Relaxed point defects in GaAl3O6 (R-3)

Each is one defect in a periodic cell, named by the atoms that it adds and removes. Nearby atoms may have rearranged, and its site needn't be the most stable one. Unless it was free, the lattice is the bulk crystal's, which may come from another functional.

One interstitial Ni atom (Al24Ga8NiO48, charge +2, atomic moments summing to 1.9 μB), loosely relaxed in r2SCAN:
81
Lattice="-9.632 0 0 -4.816 -8.3415 0 -4.816 -2.7805 8.7443" pbc="T T T"
Al -7.242 -6.944 0.237
Al -9.642 -2.762 0.237
Al -4.819 -2.775 0.237
O -11.339 -8.386 1.05
O -11.155 -5.603 1.05
O -6.59 -8.441 1.084
O -13.657 -6.835 1.05
O -8.902 -6.767 1.098
O -6.261 -5.609 1.089
O -8.975 -4.279 1.089
O -4.142 -4.301 1.096
O -11.265 -2.579 1.086
O -6.467 -2.594 1.089
O -3.85 -1.462 1.086
O -8.659 -1.413 1.097
Ga -14.526 -8.372 1.879
Ga -9.573 -8.369 1.88
Ga -7.234 -4.161 1.893
Ga -12.052 -4.084 1.881
Ni -12.049 -6.941 2.212
Al -9.582 -5.514 2.48
Al -4.886 -5.518 2.479
Al -7.231 -1.448 2.479
Al -2.417 -1.38 2.465
O -12.901 -8.33 3.332
O -8.153 -8.332 3.302
O -10.42 -6.985 3.333
O -5.546 -7.042 3.294
O -12.826 -5.509 3.332
O -7.963 -5.455 3.308
O -10.57 -4.181 3.294
O -5.746 -4.146 3.306
O -7.988 -2.883 3.306
O -3.16 -2.873 3.302
O -10.385 -1.278 3.302
O -5.582 -1.26 3.294
Al -7.23 -6.936 4.148
Al -9.638 -2.776 4.148
Al -4.831 -2.77 4.148
Al -12.049 -6.94 4.479
Al -14.472 -8.334 4.609
Al -9.633 -8.342 4.609
Al -7.234 -4.16 4.611
Al -12.045 -4.146 4.609
O -13.691 -9.81 5.426
O -8.895 -9.833 5.407
O -16.132 -8.228 5.407
O -8.746 -6.928 5.426
O -6.476 -5.649 5.437
O -13.715 -4.085 5.426
O -8.904 -4.072 5.438
O -11.124 -2.762 5.408
O -6.324 -2.759 5.438
O -11.275 -8.241 5.509
O -13.565 -6.962 5.509
O -11.311 -5.619 5.509
Al -16.867 -9.721 6.151
Al -12.052 -9.737 6.301
Al -14.469 -5.541 6.301
Al -9.628 -5.546 6.301
Ga -7.229 -6.928 6.835
Ga -9.632 -2.78 6.835
Ga -4.838 -2.776 6.835
Ga -12.049 -6.942 7.007
O -15.401 -9.641 7.593
O -8.035 -8.495 7.593
O -12.71 -2.689 7.594
O -10.594 -9.682 7.681
O -12.813 -8.508 7.694
O -15.149 -6.83 7.683
O -10.31 -6.82 7.695
O -13.024 -5.497 7.694
O -8.194 -5.507 7.667
O -10.403 -4.312 7.682
O -5.587 -4.32 7.668
O -7.919 -2.656 7.668
Al -14.452 -8.328 8.505
Al -9.646 -8.33 8.505
Al -12.049 -4.168 8.505
Al -7.234 -4.161 8.501
Al -16.865 -9.721 8.679

One interstitial Ni atom (Al24Ga8NiO48, charge +4), loosely relaxed in r2SCAN:
81
Lattice="-9.632 0 0 -4.816 -8.3415 0 -4.816 -2.7805 8.7443" pbc="T T T"
Al -7.215 -6.977 0.212
Al -12.06 -6.944 0.213
Al -9.61 -2.765 0.212
Al -4.813 -2.782 0.386
O -8.897 -6.832 1
O -11.095 -5.56 1.002
O -8.893 -4.293 0.999
O -6.55 -8.467 1.078
O -11.347 -8.403 1.115
O -13.684 -6.776 1.079
O -6.311 -5.631 1.117
O -4.186 -4.307 1.117
O -11.23 -2.655 1.116
O -6.447 -2.562 1.117
O -3.806 -1.477 1.118
O -8.653 -1.444 1.079
Ga -9.595 -8.4 1.841
Ga -12.106 -4.172 1.84
Ga -7.186 -4.114 1.842
Ga -14.445 -8.343 1.86
Al -9.628 -5.56 2.073
Al -4.816 -5.579 2.462
Al -7.231 -1.38 2.462
Al -2.389 -1.386 2.462
O -12.96 -8.364 3.304
O -8.17 -8.334 3.313
O -5.536 -7.05 3.305
O -10.39 -6.884 3.33
O -8.106 -5.564 3.328
O -12.756 -5.441 3.314
O -10.386 -4.246 3.328
O -5.75 -4.197 3.301
O -7.957 -2.916 3.313
O -3.116 -2.89 3.299
O -10.387 -1.275 3.305
O -5.567 -1.261 3.302
Al -12.136 -6.982 4.136
Al -7.147 -7.025 4.135
Al -4.812 -2.782 4.148
Al -9.603 -2.682 4.134
Ni -9.627 -5.564 4.369
Al -9.655 -8.443 4.602
Al -14.445 -8.343 4.591
Al -12.112 -4.101 4.602
Al -7.121 -4.145 4.602
O -13.69 -9.865 5.436
O -8.87 -9.85 5.433
O -16.14 -8.236 5.437
O -11.3 -8.211 5.426
O -13.507 -6.929 5.438
O -8.868 -6.882 5.409
O -6.5 -5.686 5.424
O -11.15 -5.562 5.409
O -8.867 -4.245 5.41
O -13.721 -4.076 5.433
O -11.087 -2.793 5.424
O -6.297 -2.762 5.434
Al -16.869 -9.739 6.275
Al -12.025 -9.745 6.276
Al -14.441 -5.547 6.276
Al -9.628 -5.562 6.665
Ga -12.069 -7.012 6.895
Ga -7.152 -6.954 6.896
Ga -4.812 -2.782 6.878
Ga -9.662 -2.723 6.897
O -15.452 -9.649 7.62
O -12.809 -8.563 7.62
O -8.027 -8.471 7.622
O -15.071 -6.819 7.622
O -12.945 -5.496 7.62
O -7.91 -2.723 7.622
O -10.604 -9.681 7.659
O -10.363 -6.832 7.738
O -8.161 -5.565 7.737
O -10.359 -4.292 7.738
O -5.573 -4.349 7.659
O -12.706 -2.658 7.659
Al -14.443 -8.344 8.352
Al -9.647 -8.36 8.525
Al -7.196 -4.181 8.526
Al -12.042 -4.148 8.525

One interstitial Ni atom (Al24Ga8NiO48), loosely relaxed in r2SCAN:
81
Lattice="-9.632 0 0 -4.816 -8.3415 0 -4.816 -2.7805 8.7443" pbc="T T T"
Al -11.94 -6.894 0.235
Al -7.221 -6.943 0.24
Al -9.628 -2.821 0.22
Al -4.787 -2.778 0.223
Ni -13.82 -8.267 0.258
O -11.333 -8.457 1.068
O -6.694 -8.452 1.137
O -8.862 -6.78 1.09
O -13.589 -6.565 1.077
O -11.034 -5.577 1.088
O -6.247 -5.608 1.088
O -8.927 -4.301 1.079
O -4.119 -4.221 1.092
O -11.26 -2.61 1.092
O -6.406 -2.636 1.072
O -8.591 -1.621 1.084
O -3.873 -1.457 1.092
Ga -9.62 -8.338 1.896
Ga -12.027 -4.163 1.9
Ga -7.21 -4.162 1.89
Ga -14.629 -8.344 2.165
Al -9.615 -5.558 2.465
Al -4.797 -5.523 2.454
Al -7.232 -1.387 2.453
Al -2.462 -1.407 2.465
O -12.96 -8.36 3.347
O -8.145 -8.347 3.331
O -10.377 -7.037 3.303
O -12.781 -5.454 3.317
O -7.97 -5.465 3.313
O -10.529 -4.176 3.302
O -5.725 -4.168 3.305
O -7.96 -2.873 3.314
O -3.155 -2.876 3.316
O -5.577 -1.291 3.305
O -5.561 -6.991 3.362
O -10.438 -1.313 3.367
Al -12.035 -6.945 4.149
Al -4.82 -2.776 4.131
Al -7.237 -6.943 4.175
Al -9.621 -2.798 4.159
Al -9.637 -8.339 4.592
Al -12.033 -4.168 4.6
Al -7.216 -4.173 4.592
Al -14.425 -8.34 4.698
O -8.878 -9.828 5.426
O -11.293 -8.244 5.438
O -8.718 -6.949 5.443
O -11.273 -5.653 5.437
O -6.469 -5.657 5.447
O -13.715 -4.087 5.42
O -8.871 -4.082 5.439
O -11.094 -2.778 5.421
O -6.316 -2.769 5.435
O -13.68 -9.832 5.459
O -16.102 -8.248 5.453
O -13.525 -6.941 5.456
Al -16.843 -9.741 6.26
Al -12.03 -9.725 6.295
Al -14.44 -5.56 6.285
Al -9.614 -5.56 6.278
Ga -12.015 -6.955 6.847
Ga -4.833 -2.786 6.782
Ga -7.206 -6.949 6.861
Ga -9.615 -2.78 6.856
O -12.562 -2.747 7.493
O -10.608 -9.632 7.644
O -7.961 -8.523 7.636
O -12.985 -5.524 7.635
O -5.603 -4.374 7.648
O -10.348 -4.35 7.65
O -15.364 -9.665 7.67
O -12.794 -8.497 7.664
O -15.108 -6.855 7.665
O -10.288 -6.831 7.654
O -8.164 -5.514 7.664
O -7.887 -2.667 7.663
Al -14.407 -8.336 8.523
Al -9.603 -8.306 8.505
Al -11.966 -4.233 8.49
Al -7.225 -4.168 8.532

One interstitial Ni atom (Al24Ga8NiO48, charge -2), loosely relaxed in r2SCAN:
81
Lattice="-9.632 0 0 -4.816 -8.3415 0 -4.816 -2.7805 8.7443" pbc="T T T"
Ni -10.336 -8.028 0.006
Al -7.197 -6.963 0.222
Al -12.193 -6.817 0.233
Al -9.598 -2.8 0.209
Al -4.819 -2.754 0.214
O -6.509 -8.464 1.112
O -13.782 -6.735 1.101
O -11.093 -5.576 1.105
O -6.277 -5.573 1.084
O -4.156 -4.276 1.096
O -8.943 -4.249 1.07
O -11.165 -2.661 1.096
O -6.454 -2.573 1.105
O -3.64 -1.693 1.145
O -8.722 -1.482 1.084
O -11.778 -8.321 1.221
O -8.708 -6.609 1.164
Ga -9.459 -8.475 1.886
Ga -14.414 -8.348 1.903
Ga -12.045 -4.15 1.892
Ga -7.242 -4.148 1.886
Al -9.615 -5.59 2.461
Al -4.831 -5.553 2.462
Al -7.219 -1.357 2.462
Al -2.335 -1.436 2.468
O -8.088 -8.381 3.309
O -10.354 -7.046 3.331
O -5.561 -7.034 3.31
O -12.799 -5.481 3.296
O -7.955 -5.444 3.338
O -10.513 -4.196 3.317
O -5.711 -4.171 3.306
O -7.954 -2.864 3.312
O -3.113 -2.903 3.334
O -10.361 -1.31 3.333
O -5.559 -1.312 3.319
O -12.987 -8.356 3.364
Al -12.026 -6.962 4.134
Al -7.215 -6.95 4.149
Al -9.621 -2.799 4.179
Al -4.788 -2.787 4.154
Al -14.443 -8.356 4.615
Al -9.631 -8.343 4.569
Al -12.018 -4.189 4.594
Al -7.197 -4.175 4.584
O -13.653 -9.846 5.434
O -8.863 -9.824 5.415
O -11.288 -8.266 5.425
O -16.132 -8.234 5.398
O -8.718 -6.957 5.421
O -11.296 -5.701 5.394
O -6.454 -5.654 5.439
O -13.689 -4.097 5.43
O -8.858 -4.116 5.429
O -11.119 -2.796 5.411
O -6.27 -2.777 5.407
O -13.544 -6.953 5.451
Al -16.837 -9.768 6.249
Al -11.997 -9.734 6.286
Al -14.44 -5.563 6.288
Al -9.647 -5.607 6.271
Ga -12.042 -6.955 6.847
Ga -7.217 -6.983 6.856
Ga -9.41 -2.878 6.876
Ga -4.844 -2.773 6.852
O -15.616 -9.371 7.548
O -12.807 -8.528 7.635
O -10.329 -6.896 7.647
O -8.169 -5.521 7.64
O -10.511 -4.59 7.557
O -7.563 -2.72 7.604
O -12.769 -2.641 7.628
O -10.545 -9.631 7.655
O -8.109 -8.431 7.685
O -15.117 -6.821 7.653
O -13.001 -5.522 7.657
O -5.536 -4.362 7.652
Al -14.447 -8.346 8.516
Al -9.689 -8.3 8.539
Al -7.156 -4.224 8.535
Al -12.054 -4.14 8.502

One interstitial Ni atom (Al24Ga8NiO48, charge -4), loosely relaxed in r2SCAN:
81
Lattice="-9.632 0 0 -4.816 -8.3415 0 -4.816 -2.7805 8.7443" pbc="T T T"
Al -12.077 -6.893 0.236
Al -7.125 -6.922 0.174
Al -4.853 -2.868 0.206
Al -9.647 -2.74 0.211
O -8.667 -6.34 0.94
Ga -9.71 -8.469 1.011
O -6.456 -8.5 1.072
O -11.685 -8.447 1.115
O -13.711 -6.772 1.111
O -6.234 -5.563 1.101
O -4.129 -4.322 1.096
O -8.989 -4.126 1.083
O -11.212 -2.658 1.085
O -6.464 -2.612 1.146
O -3.701 -1.776 1.068
O -8.735 -1.467 1.063
O -11.087 -5.595 1.155
Ga -14.414 -8.369 1.924
Ga -12.039 -4.153 1.918
Ga -7.292 -4.147 1.91
Ni -8.251 -7.494 2.255
Al -9.689 -5.59 2.514
Al -4.833 -5.547 2.474
Al -2.434 -1.445 2.477
Al -7.173 -1.348 2.513
O -12.97 -8.31 3.314
O -5.54 -7.017 3.342
O -12.826 -5.46 3.323
O -7.976 -5.356 3.327
O -10.559 -4.158 3.334
O -5.717 -4.166 3.321
O -3.186 -2.923 3.306
O -7.973 -2.819 3.328
O -10.382 -1.296 3.312
O -10.46 -6.947 3.446
O -5.606 -1.334 3.392
O -7.985 -8.586 3.645
Al -12.071 -6.928 4.185
Al -7.199 -6.928 4.232
Al -4.832 -2.763 4.176
Al -9.642 -2.761 4.298
Al -9.673 -8.337 4.47
Al -14.444 -8.331 4.595
Al -12.058 -4.147 4.595
Al -7.24 -4.133 4.589
O -13.66 -9.758 5.359
O -11.307 -8.246 5.44
O -13.561 -6.912 5.436
O -8.73 -6.926 5.438
O -6.467 -5.623 5.436
O -13.718 -4.084 5.444
O -8.878 -4.119 5.368
O -11.227 -2.732 5.355
O -8.907 -9.842 5.495
O -16.065 -8.191 5.504
O -11.333 -5.63 5.465
O -6.315 -2.782 5.453
Al -16.827 -9.735 6.282
Al -12.093 -9.732 6.254
Al -14.458 -5.542 6.289
Al -9.642 -5.494 6.263
Ga -11.998 -6.918 6.843
Ga -7.257 -6.971 6.862
Ga -4.836 -2.736 6.855
Ga -9.64 -2.76 7.32
O -12.802 -8.46 7.55
O -8.189 -5.503 7.6
O -5.561 -4.332 7.643
O -12.725 -2.658 7.641
O -10.516 -9.615 7.686
O -15.585 -9.369 7.688
O -8.073 -8.457 7.69
O -10.296 -6.936 7.674
O -15.158 -6.768 7.655
O -13.042 -5.522 7.653
O -10.59 -4.65 7.672
O -7.576 -2.644 7.662
Al -14.435 -8.225 8.484
Al -12.112 -4.186 8.534
Al -7.195 -4.201 8.517
Al -9.627 -8.338 8.559

One interstitial Ni atom (Al24Ga8NiO48, charge -3, atomic moments summing to 0.9 μB), loosely relaxed in r2SCAN:
81
Lattice="-9.632 0 0 -4.816 -8.3415 0 -4.816 -2.7805 8.7443" pbc="T T T"
Al -12.074 -6.903 0.234
Al -7.135 -6.916 0.15
Al -4.851 -2.868 0.203
Al -9.647 -2.736 0.229
Ga -9.678 -8.455 0.944
O -8.701 -6.364 0.909
O -11.615 -8.451 1.118
O -6.469 -8.492 1.058
O -13.708 -6.78 1.109
O -11.091 -5.588 1.128
O -6.241 -5.57 1.093
O -4.133 -4.322 1.094
O -8.988 -4.14 1.096
O -11.23 -2.648 1.094
O -6.466 -2.618 1.121
O -3.735 -1.745 1.082
O -8.718 -1.455 1.076
Ga -14.425 -8.366 1.929
Ga -12.048 -4.156 1.923
Ga -7.282 -4.149 1.911
Ni -8.263 -7.444 2.243
Al -9.705 -5.573 2.509
Al -4.834 -5.551 2.475
Al -7.17 -1.353 2.509
Al -2.437 -1.439 2.483
O -12.976 -8.329 3.329
O -5.558 -7.024 3.338
O -12.825 -5.458 3.323
O -7.981 -5.388 3.337
O -10.557 -4.154 3.345
O -5.726 -4.171 3.318
O -3.168 -2.916 3.327
O -7.974 -2.829 3.337
O -10.386 -1.301 3.324
O -10.458 -6.948 3.429
O -5.593 -1.334 3.372
O -7.979 -8.548 3.625
Al -12.071 -6.932 4.174
Al -4.83 -2.764 4.167
Al -7.191 -6.932 4.266
Al -9.642 -2.764 4.288
Al -9.673 -8.338 4.461
Al -14.446 -8.342 4.61
Al -12.052 -4.147 4.614
Al -7.241 -4.133 4.602
O -13.689 -9.787 5.418
O -11.307 -8.246 5.429
O -13.562 -6.916 5.436
O -8.729 -6.929 5.444
O -6.471 -5.621 5.448
O -8.882 -4.091 5.424
O -11.186 -2.751 5.424
O -6.307 -2.776 5.444
O -8.902 -9.837 5.486
O -16.069 -8.192 5.51
O -11.329 -5.638 5.46
O -13.716 -4.082 5.45
Al -12.071 -9.724 6.243
Al -16.845 -9.725 6.28
Al -14.456 -5.543 6.292
Al -9.644 -5.517 6.259
Ga -12.007 -6.92 6.835
Ga -7.257 -6.963 6.878
Ga -4.825 -2.744 6.851
Ga -9.64 -2.765 7.307
O -12.799 -8.458 7.553
O -8.193 -5.505 7.62
O -10.568 -4.602 7.641
O -7.621 -2.651 7.625
O -10.527 -9.626 7.675
O -15.554 -9.414 7.654
O -8.053 -8.467 7.693
O -10.302 -6.919 7.672
O -15.16 -6.763 7.661
O -13.04 -5.522 7.659
O -5.56 -4.326 7.654
O -12.723 -2.658 7.658
Al -14.444 -8.219 8.469
Al -12.107 -4.189 8.533
Al -7.197 -4.2 8.519
Al -9.627 -8.341 8.551

One interstitial Ni atom (Al24Ga8NiO48, charge -1, atomic moments summing to 0.9 μB), loosely relaxed in r2SCAN:
81
Lattice="-9.632 0 0 -4.816 -8.3415 0 -4.816 -2.7805 8.7443" pbc="T T T"
Ni -13.739 -8.268 0.127
Al -11.908 -6.897 0.229
Al -7.233 -6.933 0.226
Al -9.629 -2.792 0.226
Al -4.789 -2.802 0.221
O -11.314 -8.457 1.091
O -6.789 -8.455 1.139
O -8.865 -6.769 1.098
O -13.51 -6.551 1.134
O -11.021 -5.568 1.096
O -6.236 -5.622 1.104
O -8.922 -4.29 1.087
O -4.117 -4.227 1.099
O -6.392 -2.651 1.071
O -11.267 -2.61 1.11
O -8.553 -1.649 1.137
O -3.896 -1.481 1.098
Ga -9.609 -8.341 1.9
Ga -12.03 -4.167 1.908
Ga -7.2 -4.161 1.893
Ga -14.653 -8.34 2.033
Al -9.614 -5.554 2.466
Al -4.785 -5.536 2.464
Al -7.236 -1.376 2.467
Al -2.462 -1.409 2.468
O -8.155 -8.351 3.338
O -12.957 -8.348 3.338
O -10.374 -7.031 3.309
O -5.564 -7.01 3.343
O -7.97 -5.469 3.313
O -12.774 -5.439 3.341
O -10.523 -4.173 3.306
O -5.717 -4.174 3.314
O -7.948 -2.882 3.329
O -3.156 -2.872 3.328
O -10.429 -1.299 3.342
O -5.578 -1.296 3.319
Al -12.039 -6.946 4.151
Al -7.235 -6.95 4.17
Al -9.618 -2.785 4.151
Al -4.818 -2.778 4.163
Al -14.43 -8.333 4.634
Al -9.642 -8.342 4.598
Al -12.035 -4.165 4.612
Al -7.219 -4.176 4.594
O -13.686 -9.823 5.438
O -8.88 -9.824 5.431
O -16.103 -8.253 5.44
O -11.306 -8.23 5.423
O -8.721 -6.95 5.442
O -13.536 -6.935 5.446
O -6.473 -5.672 5.429
O -11.271 -5.648 5.448
O -13.716 -4.085 5.432
O -8.872 -4.087 5.44
O -11.083 -2.769 5.403
O -6.33 -2.766 5.437
Al -16.849 -9.742 6.261
Al -12.051 -9.71 6.288
Al -14.449 -5.559 6.293
Al -9.611 -5.565 6.287
Ga -4.898 -2.786 6.838
Ga -12.017 -6.955 6.853
Ga -7.195 -6.95 6.861
Ga -9.633 -2.776 6.853
O -12.396 -2.735 7.507
O -10.705 -9.534 7.618
O -7.951 -8.517 7.637
O -12.987 -5.519 7.641
O -5.693 -4.475 7.625
O -15.324 -9.636 7.674
O -12.829 -8.473 7.662
O -15.107 -6.868 7.67
O -10.287 -6.842 7.661
O -8.177 -5.534 7.667
O -10.333 -4.365 7.651
O -7.909 -2.667 7.653
Al -14.406 -8.316 8.533
Al -9.595 -8.347 8.515
Al -11.95 -4.238 8.499
Al -7.252 -4.175 8.532

One interstitial Ni atom (Al24Ga8NiO48, charge +1, atomic moments summing to 1 μB), loosely relaxed in r2SCAN:
81
Lattice="-9.632 0 0 -4.816 -8.3415 0 -4.816 -2.7805 8.7443" pbc="T T T"
Ni -14.313 -8.332 0.026
Al -11.962 -6.928 0.218
Al -9.622 -2.809 0.24
Al -4.8 -2.788 0.233
Al -7.238 -6.938 0.264
O -11.354 -8.455 1.067
O -13.616 -6.778 1.094
O -8.868 -6.774 1.097
O -11.049 -5.592 1.08
O -6.231 -5.623 1.098
O -8.931 -4.284 1.085
O -4.118 -4.284 1.091
O -11.255 -2.601 1.093
O -6.443 -2.622 1.076
O -8.65 -1.46 1.095
O -3.873 -1.458 1.098
O -6.663 -8.438 1.183
Ga -9.625 -8.333 1.893
Ga -12.014 -4.168 1.891
Ga -7.212 -4.171 1.893
Ga -14.524 -8.34 2.179
Al -9.616 -5.562 2.472
Al -4.796 -5.54 2.473
Al -7.213 -1.385 2.457
Al -2.436 -1.39 2.483
O -12.943 -8.359 3.346
O -8.138 -8.34 3.334
O -10.37 -7.041 3.311
O -12.775 -5.471 3.306
O -7.961 -5.464 3.315
O -10.525 -4.177 3.305
O -5.723 -4.17 3.289
O -7.963 -2.864 3.301
O -3.14 -2.883 3.293
O -5.565 -1.282 3.287
O -5.543 -7.003 3.369
O -10.412 -1.302 3.371
Al -4.81 -2.772 4.035
Al -12.022 -6.946 4.162
Al -7.228 -6.943 4.179
Al -9.613 -2.796 4.166
Al -9.623 -8.323 4.59
Al -12.009 -4.176 4.585
Al -7.216 -4.175 4.59
Al -14.424 -8.343 4.716
O -8.838 -9.821 5.392
O -11.269 -5.657 5.445
O -13.698 -4.109 5.395
O -8.863 -4.077 5.445
O -11.098 -2.78 5.427
O -6.309 -2.754 5.404
O -13.675 -9.834 5.467
O -11.271 -8.258 5.458
O -16.095 -8.236 5.467
O -13.508 -6.949 5.47
O -8.707 -6.942 5.453
O -6.454 -5.64 5.461
Al -16.809 -9.732 6.271
Al -12.034 -9.729 6.3
Al -14.428 -5.578 6.289
Al -9.61 -5.556 6.284
Ga -4.778 -2.781 6.577
Ga -12.01 -6.946 6.861
Ga -7.212 -6.947 6.87
Ga -9.606 -2.785 6.861
O -12.582 -2.69 7.564
O -15.357 -9.661 7.661
O -10.555 -9.685 7.688
O -12.772 -8.5 7.679
O -7.969 -8.518 7.666
O -15.105 -6.829 7.668
O -10.289 -6.835 7.672
O -12.99 -5.498 7.662
O -8.166 -5.517 7.678
O -10.354 -4.346 7.657
O -5.583 -4.308 7.688
O -7.874 -2.662 7.679
Al -14.415 -8.33 8.524
Al -9.601 -8.308 8.523
Al -11.972 -4.192 8.492
Al -7.247 -4.174 8.546

One interstitial Ni atom (Al24Ga8NiO48, charge +3, atomic moments summing to 1 μB), loosely relaxed in r2SCAN:
81
Lattice="-9.632 0 0 -4.816 -8.3415 0 -4.816 -2.7805 8.7443" pbc="T T T"
Al -12.054 -6.952 0.209
Al -7.208 -6.972 0.208
Al -9.615 -2.772 0.215
Al -4.815 -2.785 0.382
O -8.89 -6.832 0.986
O -11.087 -5.573 1.003
O -8.905 -4.3 1.003
O -6.544 -8.465 1.083
O -11.356 -8.425 1.099
O -13.677 -6.778 1.075
O -6.29 -5.627 1.098
O -4.167 -4.306 1.118
O -11.239 -2.652 1.112
O -6.458 -2.587 1.119
O -3.815 -1.469 1.123
O -8.661 -1.447 1.081
Ga -9.614 -8.382 1.858
Ga -14.439 -8.344 1.868
Ga -12.082 -4.181 1.864
Ga -7.202 -4.145 1.873
Al -9.614 -5.586 2.1
Al -4.814 -5.576 2.462
Al -7.233 -1.39 2.464
Al -2.389 -1.392 2.468
O -12.958 -8.365 3.304
O -8.155 -8.338 3.307
O -5.534 -7.053 3.299
O -10.404 -6.963 3.274
O -8.03 -5.543 3.276
O -12.764 -5.446 3.312
O -10.394 -4.252 3.339
O -5.737 -4.194 3.309
O -7.961 -2.902 3.32
O -3.114 -2.897 3.309
O -10.385 -1.284 3.312
O -5.565 -1.282 3.297
Al -12.108 -6.98 4.131
Al -7.156 -6.998 4.117
Al -4.812 -2.785 4.147
Al -9.603 -2.701 4.156
Ni -9.628 -5.563 4.369
Al -9.654 -8.425 4.581
Al -14.445 -8.34 4.591
Al -12.101 -4.128 4.621
Al -7.149 -4.146 4.607
O -13.691 -9.844 5.44
O -8.872 -9.842 5.426
O -16.143 -8.229 5.429
O -11.295 -8.223 5.418
O -13.52 -6.932 5.428
O -8.863 -6.874 5.398
O -6.493 -5.68 5.426
O -13.722 -4.072 5.438
O -11.102 -2.788 5.43
O -6.299 -2.761 5.434
O -11.227 -5.582 5.461
O -8.853 -4.163 5.464
Al -16.867 -9.734 6.269
Al -12.024 -9.736 6.274
Al -14.442 -5.55 6.276
Al -9.643 -5.539 6.638
Ga -12.054 -6.98 6.864
Ga -7.175 -6.945 6.874
Ga -4.818 -2.782 6.87
Ga -9.642 -2.743 6.879
O -15.442 -9.657 7.615
O -12.798 -8.539 7.619
O -8.018 -8.474 7.626
O -15.089 -6.819 7.619
O -12.967 -5.499 7.639
O -7.9 -2.7 7.639
O -10.595 -9.678 7.657
O -10.351 -6.825 7.735
O -8.17 -5.553 7.734
O -5.579 -4.348 7.663
O -12.713 -2.661 7.654
O -10.366 -4.294 7.751
Al -14.441 -8.341 8.355
Al -9.642 -8.353 8.523
Al -12.048 -4.153 8.529
Al -7.202 -4.174 8.529
